Relaxed structures: P63/mmc Co(10-11) on R-3m Ba3As2O8(01-12)

4 cells of Co(10-11) on 1 of Ba3As2O8(01-12), with [01-1-1] along [2-1-10]; the film is strained by +3.4% and −2.9% in the plane and −0.2% along its normal. The learned potential PET-MAD placed the film on the substrate, for up to three pairs of terminations. DFT then relaxed up to 6 Å on each side of the interface, with the rest of the substrate held and the rest of the film rigid, and the same atoms of each slab alone.

The interface (As8Ba12Co56O32), relaxed in r2SCAN+rVV10:
108
Lattice="5.7519 0 0 0 7.8091 0 0 0 44.8" pbc="T T F"
O 5.748 6.041 6.777
Ba 2.874 5.348 7.296
O 5.743 1.013 7.559
As 5.748 7.21 7.995
O 1.447 3.78 8.859
O 4.304 3.78 8.86
Ba 2.877 1.481 9.017
O 1.406 6.942 8.972
O 4.342 6.939 8.976
As 0 3.589 9.728
O 0.002 2.083 10.503
Ba 2.877 5.319 10.843
O 5.75 4.791 10.946
O 2.876 0.257 11.392
Ba 0.001 7.519 11.524
O 2.877 2.972 11.883
As 2.876 1.452 12.604
O 1.488 5.877 13.309
O 4.264 5.877 13.309
Ba 0 3.573 13.442
O 1.488 1.268 13.576
O 4.264 1.268 13.576
As 2.876 5.693 14.281
O 2.876 4.159 15.001
Ba 0 7.438 15.295
O 2.876 6.899 15.485
O 0 2.364 15.908
Ba 2.876 1.825 16.098
O 0 5.104 16.392
As 0 3.571 17.113
O 1.388 0.186 17.817
O 4.364 0.186 17.817
Ba 2.876 5.691 17.951
O 1.388 3.387 18.084
O 4.364 3.387 18.084
As 0 0.002 18.789
O 0.004 6.274 19.47
Ba 2.869 1.71 19.855
O 0.013 1.175 20.017
O 2.843 4.455 20.387
Ba 5.737 3.947 20.498
O 2.963 7.191 20.932
As 2.889 5.644 21.608
O 4.287 2.347 22.231
O 1.435 5.485 22.447
O 4.319 5.41 22.47
Ba 5.647 7.716 22.467
O 1.607 1.94 22.589
As 3.08 2.098 23.41
Ba 0.115 3.913 24.009
O 3.693 0.801 24.32
O 2.917 3.461 24.413
Co 4.344 1.166 26.264
Co 2.836 3.287 26.395
Co 0.085 7.186 26.538
Co 1.424 5.261 26.651
Co 0.956 1.714 26.823
Co 3.954 5.665 26.788
Co 2.439 7.59 26.776
Co 5.28 3.634 26.931
Co 2.831 1.636 28.286
Co 1.389 3.551 28.399
Co 5.663 5.526 28.439
Co 4.246 7.52 28.361
Co 0.91 0.087 28.668
Co 5.181 2.005 28.658
Co 3.743 4.004 28.663
Co 2.368 5.98 28.663
Co 2.723 0.022 30.248
Co 1.274 1.952 30.238
Co 5.573 3.886 30.254
Co 4.145 5.862 30.272
Co 5.122 0.428 30.564
Co 3.672 2.383 30.562
Co 2.239 4.343 30.57
Co 0.82 6.294 30.566
Co 1.188 0.354 32.14
Co 5.502 2.307 32.14
Co 4.064 4.259 32.14
Co 2.626 6.211 32.14
Co 3.571 0.734 32.453
Co 2.134 2.686 32.453
Co 0.696 4.639 32.453
Co 5.01 6.591 32.453
Co 5.424 0.681 34.02
Co 3.986 2.634 34.02
Co 2.548 4.586 34.02
Co 1.11 6.538 34.02
Co 2.056 1.061 34.333
Co 0.618 3.014 34.333
Co 4.932 4.966 34.333
Co 3.494 6.918 34.333
Co 3.908 1.009 35.899
Co 2.47 2.961 35.899
Co 1.032 4.913 35.899
Co 5.346 6.865 35.899
Co 0.54 1.389 36.213
Co 4.854 3.341 36.213
Co 3.416 5.293 36.213
Co 1.978 7.245 36.213
Co 2.393 1.336 37.779
Co 0.955 3.288 37.779
Co 5.269 5.24 37.779
Co 3.831 7.192 37.779
Co 4.776 1.716 38.092
Co 3.338 3.668 38.092
Co 1.9 5.62 38.092
Co 0.462 7.572 38.092

The strained slab of P63/mmc Co(10-11) alone (Co56), relaxed in r2SCAN+rVV10:
56
Lattice="5.7519 0 0 0 7.8091 0 0 0 25.6" pbc="T T F"
Co 4.224 1.533 7.035
Co 2.786 3.485 7.035
Co 1.348 5.437 7.035
Co 5.662 7.389 7.035
Co 1.149 1.708 7.251
Co 5.463 3.66 7.251
Co 4.025 5.612 7.251
Co 2.587 7.565 7.251
Co 2.831 1.637 8.916
Co 1.393 3.59 8.916
Co 5.707 5.542 8.916
Co 4.269 7.494 8.916
Co 0.97 0.078 9.12
Co 5.284 2.031 9.12
Co 3.846 3.983 9.12
Co 2.408 5.935 9.12
Co 1.296 1.948 10.766
Co 5.61 3.9 10.766
Co 4.172 5.852 10.766
Co 2.734 7.805 10.766
Co 5.164 0.427 11.057
Co 3.726 2.38 11.057
Co 2.288 4.332 11.057
Co 0.85 6.284 11.057
Co 1.226 0.362 12.643
Co 5.54 2.314 12.643
Co 4.102 4.266 12.643
Co 2.664 6.218 12.643
Co 3.609 0.741 12.957
Co 2.171 2.694 12.957
Co 0.733 4.646 12.957
Co 5.047 6.598 12.957
Co 5.462 0.689 14.523
Co 4.024 2.641 14.523
Co 2.586 4.593 14.523
Co 1.148 6.546 14.523
Co 2.094 1.069 14.836
Co 0.656 3.021 14.836
Co 4.97 4.973 14.836
Co 3.532 6.925 14.836
Co 3.946 1.016 16.403
Co 2.508 2.968 16.403
Co 1.07 4.92 16.403
Co 5.384 6.873 16.403
Co 0.578 1.396 16.716
Co 4.892 3.348 16.716
Co 3.454 5.3 16.716
Co 2.016 7.253 16.716
Co 2.43 1.343 18.282
Co 0.992 3.295 18.282
Co 5.306 5.248 18.282
Co 3.868 7.2 18.282
Co 4.814 1.723 18.596
Co 3.376 3.675 18.596
Co 1.938 5.627 18.596
Co 0.5 7.58 18.596
